Relaxed structures: P4/nmm PrOI(001) on Fd-3m Ge(110)

4 cells of PrOI(001) on 3 of Ge(110), with [100] along [1-10]; the film is strained by +3.4% and −2.5% in the plane and +0.7% along its normal. The learned potential PET-MAD placed the film on the substrate, for up to three pairs of terminations. DFT then relaxed up to 6 Å on each side of the interface, with the rest of the substrate held and the rest of the film rigid, and the same atoms of each slab alone.

The interface (66 Ge, 6 H, 16 I, 16 O and 16 Pr atoms), relaxed in r2SCAN+rVV10:
120
Lattice="4.0008 0 0 0 16.974 0 0 0 53.76" pbc="T T F"
H 0.011 1.942 6.836
H 2.002 5.136 6.832
H 0.011 7.6 6.836
H 2.002 10.793 6.832
H 0.011 13.258 6.836
H 2.002 16.451 6.832
Ge 0.004 2.852 8.078
Ge 2.004 4.229 8.078
Ge 0.004 8.509 8.078
Ge 2.004 9.887 8.078
Ge 0.004 14.168 8.078
Ge 2.004 15.545 8.078
Ge 2.004 0.001 10.05
Ge 0.004 1.418 10.049
Ge 2.004 5.659 10.05
Ge 0.004 7.076 10.049
Ge 2.004 11.317 10.05
Ge 0.004 12.734 10.049
Ge 0.002 2.829 12.052
Ge 2.003 4.246 12.051
Ge 0.002 8.487 12.052
Ge 2.003 9.904 12.051
Ge 0.002 14.145 12.052
Ge 2.003 15.562 12.051
Ge 2 0 14.053
Ge 0 1.415 14.053
Ge 2 5.658 14.053
Ge 0 7.072 14.053
Ge 2 11.316 14.053
Ge 0 12.73 14.053
Ge 0 2.829 16.053
Ge 2 4.244 16.053
Ge 0 8.487 16.053
Ge 2 9.902 16.053
Ge 0 14.145 16.053
Ge 2 15.559 16.053
Ge 2 0 18.053
Ge 0 1.415 18.053
Ge 2 5.658 18.053
Ge 0 7.072 18.053
Ge 2 11.316 18.053
Ge 0 12.73 18.053
Ge 0 2.829 20.054
Ge 2 4.244 20.054
Ge 0 8.487 20.054
Ge 2 9.902 20.054
Ge 0 14.145 20.054
Ge 2 15.559 20.054
Ge 2 0 22.054
Ge 0 1.415 22.054
Ge 2 5.658 22.054
Ge 0 7.072 22.054
Ge 2 11.316 22.054
Ge 0 12.73 22.054
Ge 3.999 2.843 24.04
Ge 3.999 8.495 24.044
Ge 1.998 4.256 24.057
Ge 1.999 9.911 24.073
Ge 3.999 14.148 24.069
Ge 1.999 15.581 24.074
Ge 3.998 7.048 26.048
Ge 1.997 0.018 26.088
Ge 3.998 1.448 26.078
Ge 1.998 5.62 26.088
Ge 1.998 11.242 26.138
Ge 3.998 12.671 26.077
Ge 3.998 14.562 27.567
Ge 3.996 3.308 27.654
Ge 3.997 8.859 27.655
Ge 1.998 15.798 28.296
Ge 1.996 4.572 28.392
Ge 1.996 10.101 28.405
I 0.005 7.631 31.315
I 0.005 3.325 31.419
I 0.005 11.949 31.373
I 0.004 16.14 31.47
Pr 2.006 5.519 33.249
Pr 2.006 9.765 33.242
Pr 2.006 1.265 33.288
Pr 2.006 13.999 33.276
O 2.006 3.405 34.407
O 2.006 7.639 34.389
O 0.005 9.754 34.449
O 2.006 11.87 34.405
O 2.006 16.122 34.425
O 0.005 1.278 34.496
O 0.005 5.524 34.453
O 0.005 13.995 34.487
Pr 0.005 3.394 35.617
Pr 0.005 7.637 35.617
Pr 0.005 11.881 35.617
Pr 0.005 16.124 35.617
I 2.006 1.272 37.484
I 2.006 5.515 37.484
I 2.006 9.759 37.484
I 2.006 14.002 37.484
I 0.006 3.394 40.71
I 0.006 7.637 40.71
I 0.006 11.881 40.71
I 0.006 16.124 40.71
Pr 2.006 1.272 42.58
Pr 2.006 5.516 42.58
Pr 2.006 9.759 42.58
Pr 2.006 14.003 42.58
O 0.009 1.272 43.81
O 2.009 3.391 43.774
O 0.009 5.515 43.81
O 2.009 7.634 43.774
O 0.009 9.759 43.81
O 2.009 11.878 43.774
O 0.009 14.002 43.81
O 2.009 16.121 43.774
Pr 0.009 3.388 44.995
Pr 0.009 7.631 44.995
Pr 0.009 11.875 44.995
Pr 0.009 16.119 44.995
I 2.008 1.269 46.921
I 2.008 5.513 46.921
I 2.008 9.756 46.921
I 2.008 14 46.921

The strained slab of P4/nmm PrOI(001) alone (16 I, 16 O and 16 Pr atoms), relaxed in r2SCAN+rVV10:
48
Lattice="4.0008 0 0 0 16.974 0 0 0 28.8" pbc="T T F"
I 0.007 3.39 6.682
I 0.007 7.634 6.682
I 0.007 11.877 6.682
I 0.007 16.121 6.682
Pr 2.007 1.269 8.566
Pr 2.007 5.512 8.566
Pr 2.007 9.756 8.566
Pr 2.007 13.999 8.566
O 2.007 3.391 9.709
O 2.007 7.634 9.709
O 2.007 11.878 9.709
O 2.007 16.121 9.709
O 0.007 1.269 9.775
O 0.007 5.512 9.775
O 0.007 9.755 9.775
O 0.007 13.999 9.775
Pr 0.007 3.391 10.919
Pr 0.007 7.634 10.919
Pr 0.007 11.878 10.919
Pr 0.007 16.121 10.919
I 2.008 1.268 12.786
I 2.008 5.512 12.786
I 2.008 9.755 12.786
I 2.008 13.999 12.786
I 0.008 3.391 16.012
I 0.008 7.634 16.012
I 0.008 11.878 16.012
I 0.008 16.121 16.012
Pr 2.008 1.269 17.882
Pr 2.008 5.513 17.882
Pr 2.008 9.756 17.882
Pr 2.008 14 17.882
O 0.011 1.268 19.112
O 2.01 3.388 19.076
O 0.011 5.512 19.112
O 2.01 7.631 19.076
O 0.011 9.755 19.112
O 2.01 11.874 19.076
O 0.011 13.999 19.112
O 2.01 16.118 19.076
Pr 0.011 3.385 20.296
Pr 0.011 7.628 20.296
Pr 0.011 11.872 20.296
Pr 0.011 16.115 20.296
I 2.01 1.266 22.223
I 2.01 5.51 22.223
I 2.01 9.753 22.223
I 2.01 13.997 22.223
